Relaxed crystal structures

Pb2AlTaO6 (Fm-3m), relaxed in r2SCAN:
{"group": "Fm-3m", "cell": {"a": 7.846}, "sites": [["Pb", "8c", 0.25, 0.25, 0.25], ["Al", "4a", 0, 0, 0], ["Ta", "4b", 0.5, 0.5, 0.5], ["O", "24e", 0.246, 0, 0]]}

Pb2CoTaO6 (Fm-3m), relaxed in r2SCAN:
{"group": "Fm-3m", "cell": {"a": 7.824}, "sites": [["Pb", "8c", 0.25, 0.25, 0.25], ["Co", "4a", 0, 0, 0], ["Ta", "4b", 0.5, 0.5, 0.5], ["O", "24e", 0.2462, 0, 0]]}

Pb2TiGeO6 (Fm-3m), relaxed in r2SCAN:
{"group": "Fm-3m", "cell": {"a": 7.77}, "sites": [["Pb", "8c", 0.25, 0.25, 0.25], ["Ge", "4a", 0, 0, 0], ["Ti", "4b", 0.5, 0.5, 0.5], ["O", "24e", 0.2459, 0, 0]]}

Pb2RhTaO6 (Fm-3m), relaxed in r2SCAN:
{"group": "Fm-3m", "cell": {"a": 7.995}, "sites": [["Pb", "8c", 0.25, 0.25, 0.25], ["Rh", "4a", 0, 0, 0], ["Ta", "4b", 0.5, 0.5, 0.5], ["O", "24e", 0.2528, 0, 0]]}

PbTaO2N (P31), relaxed in r2SCAN:
{"group": "P3_1", "cell": {"a": 5.751, "c": 7.086}, "sites": [["Pb", "3a", 0.6548, 0.6622, 0.55], ["Ta", "3a", 0.6883, 0.6779, 0.0283], ["N", "3a", 0.0156, 0.8239, 0.1656], ["O", "3a", 0.5027, 0.8136, 0.1765], ["O", "3a", 0.5051, 0.3088, 0.1497]]}

Pb2AlNbO6 (Fm-3m), relaxed in r2SCAN:
{"group": "Fm-3m", "cell": {"a": 7.847}, "sites": [["Pb", "8c", 0.25, 0.25, 0.25], ["Al", "4a", 0, 0, 0], ["Nb", "4b", 0.5, 0.5, 0.5], ["O", "24e", 0.2458, 0, 0]]}

PbMgO3 (R-3), relaxed in r2SCAN:
{"group": "R-3", "cell": {"a": 5.432, "c": 14.312}, "sites": [["Mg", "6c", 0, 0, 0.3537], ["Pb", "6c", 0, 0, 0.1401], ["O", "18f", 0.2924, -0.0089, 0.252]]}
